Relaxed structures from a DFT study of Si(nPr)(OMe)3 adsorbed on bare Ru(0001)

They can include metastable forms and reference structures, such as a clean host or a free molecule. Learned potentials proposed many of the starting structures, and made any amorphous part.

A slab (C6H16O3Ru100Si), relaxed in r2SCAN+rVV10 with the first 50 atoms held:
126
Lattice="13.485 0 0 -6.7425 11.6784 0 0 0 30" pbc="T T F"
Ru 0 1.557 5
Ru 2.697 1.557 5
Ru 5.394 1.557 5
Ru 8.091 1.557 5
Ru 10.788 1.557 5
Ru -1.349 3.893 5
Ru 1.349 3.893 5
Ru 4.045 3.893 5
Ru 6.742 3.893 5
Ru 9.44 3.893 5
Ru -2.697 6.229 5
Ru 0 6.229 5
Ru 2.697 6.229 5
Ru 5.394 6.229 5
Ru 8.091 6.229 5
Ru -4.045 8.564 5
Ru -1.349 8.564 5
Ru 1.349 8.564 5
Ru 4.045 8.564 5
Ru 6.742 8.564 5
Ru -5.394 10.9 5
Ru -2.697 10.9 5
Ru 0 10.9 5
Ru 2.697 10.9 5
Ru 5.394 10.9 5
Ru 1.349 0.779 7.126
Ru 4.045 0.779 7.126
Ru 6.742 0.779 7.126
Ru 9.44 0.779 7.126
Ru 12.136 0.779 7.126
Ru 0 3.114 7.126
Ru 2.697 3.114 7.126
Ru 5.394 3.114 7.126
Ru 8.091 3.114 7.126
Ru 10.788 3.114 7.126
Ru -1.349 5.45 7.126
Ru 1.349 5.45 7.126
Ru 4.045 5.45 7.126
Ru 6.742 5.45 7.126
Ru 9.44 5.45 7.126
Ru -2.697 7.786 7.126
Ru 0 7.786 7.126
Ru 2.697 7.786 7.126
Ru 5.394 7.786 7.126
Ru 8.091 7.786 7.126
Ru -4.045 10.121 7.126
Ru -1.349 10.121 7.126
Ru 1.349 10.121 7.126
Ru 4.045 10.121 7.126
Ru 6.742 10.121 7.126
Ru 2.696 1.558 9.248
Ru 10.788 1.56 9.249
Ru -1.351 8.567 9.244
Ru 4.047 8.563 9.249
Ru 6.741 8.565 9.249
Ru -0.001 1.559 9.259
Ru 5.394 1.557 9.252
Ru 8.087 1.556 9.251
Ru -1.35 3.893 9.268
Ru 1.344 3.892 9.257
Ru 4.045 3.891 9.256
Ru 6.739 3.894 9.251
Ru 9.439 3.892 9.253
Ru -2.697 6.227 9.262
Ru -0.003 6.228 9.252
Ru 2.694 6.227 9.26
Ru 5.395 6.231 9.25
Ru 8.091 6.226 9.256
Ru -4.045 8.564 9.256
Ru 1.348 8.566 9.255
Ru -5.395 10.901 9.255
Ru -2.697 10.902 9.251
Ru -0.001 10.902 9.252
Ru 2.696 10.899 9.251
Ru 5.393 10.901 9.253
Ru 12.12 0.748 11.293
Ru 1.363 0.757 11.296
Ru 4.045 0.779 11.308
Ru 6.741 0.777 11.306
Ru 9.44 0.775 11.303
Ru 0.005 3.098 11.35
Ru 2.722 3.119 11.298
Ru 5.389 3.114 11.307
Ru 8.084 3.109 11.308
Ru 10.749 3.09 11.3
Ru 4.048 5.449 11.307
Ru 6.743 5.45 11.306
Ru -1.347 5.473 11.344
Ru 1.389 5.473 11.294
Ru 9.412 5.455 11.303
Ru -2.718 7.809 11.296
Ru 0.022 7.814 11.291
Ru 2.698 7.784 11.307
Ru 5.395 7.785 11.304
Ru 8.089 7.787 11.306
Ru -4.043 10.122 11.307
Ru -1.349 10.124 11.306
Ru 1.347 10.122 11.306
Ru 4.045 10.125 11.306
Ru 6.743 10.119 11.304
O -0.047 3.124 13.615
O -1.148 5.517 13.58
H 10.48 2.724 13.818
H 1.345 1.636 13.914
H -2.348 7.171 13.932
H -0.588 7.473 13.938
H 9.579 5.063 13.952
H -0.353 1.106 14.057
H 8.016 3.113 14.094
C -1.376 6.779 14.245
C 0.355 1.907 14.289
Si -1.105 4.104 14.451
C 10.707 3.372 14.686
C 9.583 4.405 14.838
C 8.218 3.75 14.966
H 7.42 4.493 15.018
H 1.083 5.725 15.25
H -1.356 6.639 15.327
H 0.398 2.079 15.367
H 10.729 2.696 15.549
H 9.774 5.054 15.699
H 8.164 3.115 15.853
H 1.629 4.154 15.863
O -0.434 4.426 15.897
C 0.894 4.95 16
H 1.008 5.378 16.994

A slab (C6H16O3Ru100Si), relaxed in r2SCAN+rVV10 with the first 50 atoms held:
126
Lattice="13.485 0 0 -6.7425 11.6784 0 0 0 30" pbc="T T F"
Ru 0 1.557 5
Ru 2.697 1.557 5
Ru 5.394 1.557 5
Ru 8.091 1.557 5
Ru 10.788 1.557 5
Ru -1.349 3.893 5
Ru 1.349 3.893 5
Ru 4.045 3.893 5
Ru 6.742 3.893 5
Ru 9.44 3.893 5
Ru -2.697 6.229 5
Ru 0 6.229 5
Ru 2.697 6.229 5
Ru 5.394 6.229 5
Ru 8.091 6.229 5
Ru -4.045 8.564 5
Ru -1.349 8.564 5
Ru 1.349 8.564 5
Ru 4.045 8.564 5
Ru 6.742 8.564 5
Ru -5.394 10.9 5
Ru -2.697 10.9 5
Ru 0 10.9 5
Ru 2.697 10.9 5
Ru 5.394 10.9 5
Ru 1.349 0.779 7.126
Ru 4.045 0.779 7.126
Ru 6.742 0.779 7.126
Ru 9.44 0.779 7.126
Ru 12.136 0.779 7.126
Ru 0 3.114 7.126
Ru 2.697 3.114 7.126
Ru 5.394 3.114 7.126
Ru 8.091 3.114 7.126
Ru 10.788 3.114 7.126
Ru -1.349 5.45 7.126
Ru 1.349 5.45 7.126
Ru 4.045 5.45 7.126
Ru 6.742 5.45 7.126
Ru 9.44 5.45 7.126
Ru -2.697 7.786 7.126
Ru 0 7.786 7.126
Ru 2.697 7.786 7.126
Ru 5.394 7.786 7.126
Ru 8.091 7.786 7.126
Ru -4.045 10.121 7.126
Ru -1.349 10.121 7.126
Ru 1.349 10.121 7.126
Ru 4.045 10.121 7.126
Ru 6.742 10.121 7.126
Ru 1.349 3.893 9.249
Ru 4.044 3.893 9.25
Ru 9.438 3.893 9.248
Ru 4.045 8.567 9.25
Ru 0 1.555 9.253
Ru 2.695 1.559 9.251
Ru 5.392 1.558 9.257
Ru 8.092 1.557 9.259
Ru 10.786 1.557 9.259
Ru -1.35 3.892 9.255
Ru 6.743 3.894 9.252
Ru -2.698 6.229 9.251
Ru -0.001 6.23 9.254
Ru 2.699 6.228 9.252
Ru 5.394 6.228 9.251
Ru 8.091 6.231 9.252
Ru -4.048 8.564 9.253
Ru -1.35 8.566 9.25
Ru 1.346 8.565 9.256
Ru 6.746 8.562 9.252
Ru -5.392 10.9 9.251
Ru -2.698 10.899 9.255
Ru 0 10.9 9.261
Ru 2.695 10.901 9.265
Ru 5.391 10.899 9.251
Ru 1.344 0.776 11.306
Ru 4.037 0.781 11.306
Ru 6.708 0.804 11.303
Ru 12.169 0.776 11.294
Ru 0.003 3.115 11.303
Ru 2.697 3.116 11.304
Ru 5.392 3.122 11.301
Ru 8.077 3.142 11.296
Ru 10.798 3.137 11.297
Ru 1.348 5.446 11.302
Ru 6.745 5.446 11.306
Ru -1.35 5.45 11.306
Ru 4.048 5.451 11.307
Ru 9.44 5.45 11.307
Ru -2.697 7.784 11.308
Ru -0.017 7.765 11.296
Ru 2.717 7.756 11.29
Ru 5.394 7.787 11.308
Ru 8.092 7.786 11.308
Ru -4.045 10.118 11.306
Ru -1.375 10.12 11.303
Ru 1.349 10.1 11.346
Ru 4.084 10.102 11.292
Ru 6.743 10.121 11.309
Ru 9.449 0.789 11.35
O 9.457 0.712 13.604
O 1.499 10.055 13.583
H 6.482 1.211 13.71
H 10.05 2.672 13.919
H 0.23 8.445 13.891
H 1.976 8.094 14.025
H -1.25 10.603 14.007
H 4.004 0.939 14.051
H 11.326 1.437 14.106
C 10.279 1.674 14.305
C 1.191 8.817 14.26
Si 1.593 11.482 14.432
C 6.694 0.611 14.617
C -1.208 11.313 14.849
C 4.197 0.347 14.956
H 3.901 10.197 15.097
H -3.37 11.318 15.064
H 1.137 8.984 15.337
H 6.75 1.349 15.427
H 10.074 1.63 15.376
H -1.026 10.713 15.748
H 4.181 1.036 15.804
O 2.203 11.147 15.902
C 3.459 10.479 16.059
H 4.151 11.14 16.583
H 3.308 9.578 16.655

A slab (C6H16O3Ru100Si), relaxed in r2SCAN+rVV10 with the first 50 atoms held:
126
Lattice="13.485 0 0 -6.7425 11.6784 0 0 0 30" pbc="T T F"
Ru 0 1.557 5
Ru 2.697 1.557 5
Ru 5.394 1.557 5
Ru 8.091 1.557 5
Ru 10.788 1.557 5
Ru -1.349 3.893 5
Ru 1.349 3.893 5
Ru 4.045 3.893 5
Ru 6.742 3.893 5
Ru 9.44 3.893 5
Ru -2.697 6.229 5
Ru 0 6.229 5
Ru 2.697 6.229 5
Ru 5.394 6.229 5
Ru 8.091 6.229 5
Ru -4.045 8.564 5
Ru -1.349 8.564 5
Ru 1.349 8.564 5
Ru 4.045 8.564 5
Ru 6.742 8.564 5
Ru -5.394 10.9 5
Ru -2.697 10.9 5
Ru 0 10.9 5
Ru 2.697 10.9 5
Ru 5.394 10.9 5
Ru 1.349 0.779 7.126
Ru 4.045 0.779 7.126
Ru 6.742 0.779 7.126
Ru 9.44 0.779 7.126
Ru 12.136 0.779 7.126
Ru 0 3.114 7.126
Ru 2.697 3.114 7.126
Ru 5.394 3.114 7.126
Ru 8.091 3.114 7.126
Ru 10.788 3.114 7.126
Ru -1.349 5.45 7.126
Ru 1.349 5.45 7.126
Ru 4.045 5.45 7.126
Ru 6.742 5.45 7.126
Ru 9.44 5.45 7.126
Ru -2.697 7.786 7.126
Ru 0 7.786 7.126
Ru 2.697 7.786 7.126
Ru 5.394 7.786 7.126
Ru 8.091 7.786 7.126
Ru -4.045 10.121 7.126
Ru -1.349 10.121 7.126
Ru 1.349 10.121 7.126
Ru 4.045 10.121 7.126
Ru 6.742 10.121 7.126
Ru 4.045 3.896 9.248
Ru -2.697 6.233 9.243
Ru 2.699 6.227 9.248
Ru 5.391 6.229 9.248
Ru -5.393 10.901 9.246
Ru -0.004 10.899 9.245
Ru -0.002 1.557 9.257
Ru 2.697 1.556 9.254
Ru 5.392 1.557 9.254
Ru 8.093 1.556 9.258
Ru 10.786 1.556 9.275
Ru -1.351 3.893 9.255
Ru 1.346 3.891 9.259
Ru 6.743 3.892 9.255
Ru 9.44 3.891 9.255
Ru -0.001 6.229 9.254
Ru 8.091 6.23 9.254
Ru -4.046 8.565 9.251
Ru -1.35 8.565 9.252
Ru 1.347 8.565 9.253
Ru 4.046 8.566 9.256
Ru 6.743 8.564 9.254
Ru -2.698 10.899 9.252
Ru 2.695 10.903 9.258
Ru 5.392 10.903 9.255
Ru 1.375 0.782 11.297
Ru 4.045 0.777 11.308
Ru 6.716 0.78 11.297
Ru 9.407 0.757 11.348
Ru 12.166 0.764 11.339
Ru 0.041 3.137 11.296
Ru 2.699 3.112 11.306
Ru 5.396 3.113 11.306
Ru 8.05 3.14 11.291
Ru 10.791 3.15 11.335
Ru 4.047 5.45 11.303
Ru 6.744 5.448 11.306
Ru -1.33 5.475 11.294
Ru 1.348 5.45 11.306
Ru 9.421 5.472 11.295
Ru -2.696 7.787 11.307
Ru -0.001 7.786 11.306
Ru 2.697 7.787 11.305
Ru 5.396 7.784 11.305
Ru 8.093 7.785 11.307
Ru -4.046 10.122 11.308
Ru -1.349 10.12 11.308
Ru 1.338 10.097 11.296
Ru 4.036 10.074 11.292
Ru 6.758 10.099 11.294
O 12.106 0.782 13.638
O 10.826 3.098 13.602
O 9.47 0.761 13.681
H 9.693 4.795 13.915
H 6.772 10.985 13.859
H 0.899 11.565 13.983
H -2.03 4.99 14.122
H 5.09 10.429 14.062
H 7.661 1.648 14.23
Si 10.79 1.581 14.234
C 10.603 4.334 14.309
C 5.794 11.236 14.278
C 8.214 0.72 14.393
H 10.493 4.146 15.378
H 5.887 11.393 15.355
H 8.399 0.556 15.457
C 10.858 1.637 16.084
H -0.463 1.654 16.253
H -1.173 3.24 16.262
H 10.716 0.619 16.468
H 10.005 2.206 16.47
C 12.169 2.223 16.637
C -1.283 2.229 18.159
H -0.348 2.648 18.533
H 12.103 1.216 18.556
H 11.38 2.824 18.564

A slab (C6H16O3Ru100Si), relaxed in r2SCAN+rVV10 with the first 50 atoms held:
126
Lattice="13.485 0 0 -6.7425 11.6784 0 0 0 30" pbc="T T F"
Ru 0 1.557 5
Ru 2.697 1.557 5
Ru 5.394 1.557 5
Ru 8.091 1.557 5
Ru 10.788 1.557 5
Ru -1.349 3.893 5
Ru 1.349 3.893 5
Ru 4.045 3.893 5
Ru 6.742 3.893 5
Ru 9.44 3.893 5
Ru -2.697 6.229 5
Ru 0 6.229 5
Ru 2.697 6.229 5
Ru 5.394 6.229 5
Ru 8.091 6.229 5
Ru -4.045 8.564 5
Ru -1.349 8.564 5
Ru 1.349 8.564 5
Ru 4.045 8.564 5
Ru 6.742 8.564 5
Ru -5.394 10.9 5
Ru -2.697 10.9 5
Ru 0 10.9 5
Ru 2.697 10.9 5
Ru 5.394 10.9 5
Ru 1.349 0.779 7.126
Ru 4.045 0.779 7.126
Ru 6.742 0.779 7.126
Ru 9.44 0.779 7.126
Ru 12.136 0.779 7.126
Ru 0 3.114 7.126
Ru 2.697 3.114 7.126
Ru 5.394 3.114 7.126
Ru 8.091 3.114 7.126
Ru 10.788 3.114 7.126
Ru -1.349 5.45 7.126
Ru 1.349 5.45 7.126
Ru 4.045 5.45 7.126
Ru 6.742 5.45 7.126
Ru 9.44 5.45 7.126
Ru -2.697 7.786 7.126
Ru 0 7.786 7.126
Ru 2.697 7.786 7.126
Ru 5.394 7.786 7.126
Ru 8.091 7.786 7.126
Ru -4.045 10.121 7.126
Ru -1.349 10.121 7.126
Ru 1.349 10.121 7.126
Ru 4.045 10.121 7.126
Ru 6.742 10.121 7.126
Ru -0.001 1.558 9.248
Ru 5.394 1.559 9.248
Ru -2.698 6.232 9.25
Ru 2.696 6.231 9.25
Ru -4.046 8.564 9.25
Ru 2.697 1.558 9.255
Ru 8.089 1.558 9.253
Ru 10.788 1.556 9.251
Ru -1.35 3.894 9.253
Ru 1.348 3.894 9.254
Ru 4.045 3.893 9.25
Ru 6.741 3.896 9.252
Ru 9.438 3.892 9.251
Ru 0 6.231 9.259
Ru 5.395 6.228 9.253
Ru 8.086 6.227 9.251
Ru -1.349 8.564 9.264
Ru 1.344 8.563 9.262
Ru 4.044 8.564 9.252
Ru 6.739 8.564 9.251
Ru -5.395 10.899 9.253
Ru -2.695 10.899 9.259
Ru -0.002 10.9 9.263
Ru 2.697 10.901 9.258
Ru 5.393 10.901 9.251
Ru 1.346 0.778 11.304
Ru 4.029 0.801 11.297
Ru 6.757 0.81 11.296
Ru 9.443 0.791 11.303
Ru 12.138 0.779 11.304
Ru 0 3.112 11.303
Ru 2.7 3.116 11.307
Ru 5.395 3.115 11.307
Ru 8.09 3.111 11.307
Ru 10.787 3.117 11.306
Ru -1.366 5.423 11.292
Ru 1.364 5.429 11.297
Ru 4.045 5.45 11.308
Ru 6.742 5.45 11.307
Ru 9.44 5.451 11.307
Ru -2.737 7.766 11.292
Ru -0.004 7.769 11.347
Ru 2.726 7.78 11.296
Ru 5.39 7.787 11.308
Ru 8.09 7.784 11.307
Ru -4.077 10.121 11.293
Ru -1.357 10.133 11.345
Ru 1.384 10.145 11.311
Ru 4.062 10.121 11.3
Ru 6.746 10.117 11.307
O -0.151 7.754 13.614
O -1.369 10.089 13.611
H 1.566 10.468 13.632
H -2.88 11.482 13.819
H 1.331 6.343 13.937
H -0.345 5.731 14.029
H 5.508 0.417 14.151
H 2.325 8.983 14.185
C 0.317 6.56 14.287
C -1.915 11.252 14.281
H 3.877 10.899 14.375
H -2.824 7.039 14.483
C 1.943 9.946 14.541
Si -0.658 8.975 14.62
H -3.629 8.6 14.741
C 3.078 10.777 15.112
C -2.999 7.839 15.211
H -2.066 11.036 15.343
H 9.473 0.095 15.393
H 0.318 6.709 15.37
C 0.775 9.718 15.509
O -1.762 8.41 15.662
H 3.502 10.298 15.998
H 0.465 10.669 15.957
H -3.511 7.429 16.08
H 1.086 9.082 16.345

The free adsorbate (C6H16O3Si), relaxed in r2SCAN+rVV10:
26
C6H16O3Si
Si 0.719 0.014 -0.386
C -3.393 0.816 0.236
C -2.079 0.045 0.198
C -0.918 0.882 -0.353
H -4.208 0.204 0.627
H -3.303 1.701 0.87
H -3.676 1.153 -0.763
H -1.828 -0.305 1.203
H -2.206 -0.854 -0.415
H -1.15 1.216 -1.371
H -0.814 1.795 0.246
C 0.18 -2.557 -0.986
O 0.759 -1.312 -1.334
H -0.06 -2.617 0.08
H 0.887 -3.353 -1.23
H -0.736 -2.719 -1.56
C 2.185 2.239 -0.529
O 1.906 0.94 -1.02
H 3.149 2.554 -0.929
H 1.424 2.956 -0.853
H 2.239 2.257 0.565
C 2.235 -1.037 1.55
O 1.034 -0.379 1.175
H 2.258 -1.108 2.638
H 2.281 -2.047 1.131
H 3.115 -0.483 1.211

A slab (C6H16O3Ru100Si), relaxed in rev-vdW-DF2 with the first 50 atoms held:
126
Lattice="13.5565 0 0 -6.7782 11.7403 0 0 0 30.159" pbc="T T F"
Ru 0 1.565 5.027
Ru 2.711 1.565 5.027
Ru 5.423 1.565 5.027
Ru 8.134 1.565 5.027
Ru 10.845 1.565 5.027
Ru -1.356 3.914 5.027
Ru 1.356 3.914 5.027
Ru 4.066 3.914 5.027
Ru 6.778 3.914 5.027
Ru 9.49 3.914 5.027
Ru -2.711 6.262 5.027
Ru 0 6.262 5.027
Ru 2.711 6.262 5.027
Ru 5.423 6.262 5.027
Ru 8.134 6.262 5.027
Ru -4.066 8.609 5.027
Ru -1.356 8.609 5.027
Ru 1.356 8.609 5.027
Ru 4.066 8.609 5.027
Ru 6.778 8.609 5.027
Ru -5.423 10.958 5.027
Ru -2.711 10.958 5.027
Ru 0 10.958 5.027
Ru 2.711 10.958 5.027
Ru 5.423 10.958 5.027
Ru 1.356 0.783 7.164
Ru 4.066 0.783 7.164
Ru 6.778 0.783 7.164
Ru 9.49 0.783 7.164
Ru 12.2 0.783 7.164
Ru 0 3.131 7.164
Ru 2.711 3.131 7.164
Ru 5.423 3.131 7.164
Ru 8.134 3.131 7.164
Ru 10.845 3.131 7.164
Ru -1.356 5.479 7.164
Ru 1.356 5.479 7.164
Ru 4.066 5.479 7.164
Ru 6.778 5.479 7.164
Ru 9.49 5.479 7.164
Ru -2.711 7.827 7.164
Ru 0 7.827 7.164
Ru 2.711 7.827 7.164
Ru 5.423 7.827 7.164
Ru 8.134 7.827 7.164
Ru -4.066 10.175 7.164
Ru -1.356 10.175 7.164
Ru 1.356 10.175 7.164
Ru 4.066 10.175 7.164
Ru 6.778 10.175 7.164
Ru -0.001 1.564 9.301
Ru 2.709 1.568 9.299
Ru 5.421 1.566 9.303
Ru 8.135 1.565 9.307
Ru 10.842 1.565 9.309
Ru -1.358 3.913 9.302
Ru 1.355 3.914 9.297
Ru 4.064 3.914 9.298
Ru 6.778 3.915 9.3
Ru 9.487 3.915 9.295
Ru -2.713 6.263 9.299
Ru -0.001 6.263 9.301
Ru 2.712 6.261 9.3
Ru 5.422 6.261 9.299
Ru 8.133 6.265 9.3
Ru -4.07 8.61 9.301
Ru -1.357 8.612 9.297
Ru 1.353 8.611 9.305
Ru 4.066 8.613 9.297
Ru 6.781 8.608 9.3
Ru -5.421 10.959 9.299
Ru -2.712 10.957 9.302
Ru 0.001 10.958 9.309
Ru 2.709 10.96 9.316
Ru 5.419 10.957 9.298
Ru 1.353 0.781 11.367
Ru 4.06 0.785 11.365
Ru 6.743 0.807 11.361
Ru 9.495 0.796 11.416
Ru 12.231 0.781 11.356
Ru 0.001 3.132 11.364
Ru 2.711 3.132 11.366
Ru 5.42 3.136 11.363
Ru 8.118 3.158 11.357
Ru 10.854 3.155 11.356
Ru -1.357 5.48 11.366
Ru 1.354 5.476 11.363
Ru 4.068 5.48 11.367
Ru 6.779 5.476 11.367
Ru 9.489 5.48 11.367
Ru -2.712 7.827 11.369
Ru -0.019 7.808 11.356
Ru 2.73 7.798 11.351
Ru 5.422 7.829 11.368
Ru 8.134 7.828 11.368
Ru -4.066 10.174 11.367
Ru -1.38 10.175 11.365
Ru 1.354 10.156 11.411
Ru 4.105 10.156 11.354
Ru 6.778 10.175 11.369
O 9.494 0.729 13.687
O 1.515 10.107 13.663
H 6.51 1.202 13.882
H 9.891 2.753 14.011
H 0.273 8.463 13.983
H 2.041 8.14 14.082
H 11.291 1.639 14.19
H -1.262 10.651 14.168
H 4.011 0.912 14.291
C 1.241 8.853 14.34
C 10.219 1.773 14.393
Si 1.611 11.534 14.54
C 6.739 0.591 14.785
C -1.194 11.346 15.03
C 4.246 0.319 15.193
H 3.932 10.165 15.178
H -3.354 11.343 15.339
H 1.206 9.012 15.427
H 10.022 1.705 15.473
H 6.819 1.318 15.614
H -0.984 10.723 15.918
O 2.268 11.183 16
H 4.263 1.01 16.051
C 3.554 10.556 16.138
H 4.276 11.287 16.53
H 3.463 9.726 16.852

A slab (C6H16O3Ru100Si), relaxed in vdW-DF2 with the first 50 atoms held:
126
Lattice="13.9732 0 0 -6.9866 12.1011 0 0 0 31.086" pbc="T T F"
Ru 0 1.613 5.181
Ru 2.795 1.613 5.181
Ru 5.589 1.613 5.181
Ru 8.384 1.613 5.181
Ru 11.178 1.613 5.181
Ru -1.398 4.034 5.181
Ru 1.398 4.034 5.181
Ru 4.191 4.034 5.181
Ru 6.986 4.034 5.181
Ru 9.782 4.034 5.181
Ru -2.795 6.455 5.181
Ru 0 6.455 5.181
Ru 2.795 6.455 5.181
Ru 5.589 6.455 5.181
Ru 8.384 6.455 5.181
Ru -4.191 8.874 5.181
Ru -1.398 8.874 5.181
Ru 1.398 8.874 5.181
Ru 4.191 8.874 5.181
Ru 6.986 8.874 5.181
Ru -5.589 11.295 5.181
Ru -2.795 11.295 5.181
Ru 0 11.295 5.181
Ru 2.795 11.295 5.181
Ru 5.589 11.295 5.181
Ru 1.398 0.807 7.384
Ru 4.191 0.807 7.384
Ru 6.986 0.807 7.384
Ru 9.782 0.807 7.384
Ru 12.575 0.807 7.384
Ru 0 3.227 7.384
Ru 2.795 3.227 7.384
Ru 5.589 3.227 7.384
Ru 8.384 3.227 7.384
Ru 11.178 3.227 7.384
Ru -1.398 5.647 7.384
Ru 1.398 5.647 7.384
Ru 4.191 5.647 7.384
Ru 6.986 5.647 7.384
Ru 9.782 5.647 7.384
Ru -2.795 8.068 7.384
Ru 0 8.068 7.384
Ru 2.795 8.068 7.384
Ru 5.589 8.068 7.384
Ru 8.384 8.068 7.384
Ru -4.191 10.487 7.384
Ru -1.398 10.487 7.384
Ru 1.398 10.487 7.384
Ru 4.191 10.487 7.384
Ru 6.986 10.487 7.384
Ru -0.004 1.613 9.588
Ru 2.789 1.618 9.584
Ru 5.586 1.615 9.587
Ru 8.385 1.614 9.593
Ru 11.17 1.612 9.6
Ru -1.401 4.034 9.587
Ru 1.395 4.035 9.582
Ru 4.186 4.036 9.583
Ru 6.984 4.037 9.585
Ru 9.778 4.037 9.579
Ru -2.799 6.457 9.584
Ru -0.003 6.457 9.585
Ru 2.793 6.455 9.585
Ru 5.586 6.454 9.585
Ru 8.38 6.458 9.586
Ru -4.197 8.876 9.586
Ru -1.402 8.877 9.581
Ru 1.393 8.88 9.596
Ru 4.189 8.88 9.583
Ru 6.987 8.874 9.586
Ru -5.59 11.297 9.585
Ru -2.798 11.295 9.587
Ru 0.001 11.294 9.597
Ru 2.789 11.299 9.608
Ru 5.584 11.295 9.585
Ru 1.392 0.806 11.715
Ru 4.185 0.81 11.712
Ru 6.942 0.835 11.699
Ru 12.602 0.808 11.705
Ru -0.002 3.23 11.711
Ru 2.792 3.23 11.713
Ru 5.586 3.23 11.71
Ru 8.363 3.256 11.702
Ru 11.191 3.254 11.7
Ru 1.393 5.647 11.709
Ru 6.985 5.647 11.713
Ru 9.779 5.649 11.714
Ru -1.401 5.65 11.712
Ru 4.19 5.651 11.714
Ru -0.024 8.049 11.7
Ru 2.811 8.039 11.697
Ru -2.797 8.069 11.715
Ru 5.585 8.072 11.714
Ru 8.38 8.07 11.715
Ru -4.192 10.489 11.715
Ru -1.425 10.491 11.709
Ru 4.231 10.469 11.702
Ru 6.984 10.489 11.716
Ru 9.78 0.823 11.768
Ru 1.393 10.475 11.765
O 9.722 0.761 14.231
O 1.571 10.464 14.193
H 11.172 2.232 14.482
H 0.313 8.818 14.507
H 6.797 1.196 14.628
H 2.062 8.471 14.583
H 9.498 2.804 14.713
C 10.198 1.989 14.906
C 1.279 9.177 14.861
H -1.22 11.003 14.888
H 4.282 0.917 15.076
Si 1.713 11.86 15.127
C 7.048 0.557 15.487
C -1.118 11.679 15.745
H 1.257 9.312 15.942
C 4.534 0.317 15.956
H 10.292 1.811 15.978
H 4.507 11.492 16.078
H -3.27 11.711 16.122
H 7.167 1.233 16.343
H 3.787 9.88 16.288
H -0.899 11.054 16.617
O 2.451 11.488 16.557
C 3.786 10.908 16.655
H 4.587 0.987 16.818
H 4.064 10.919 17.707
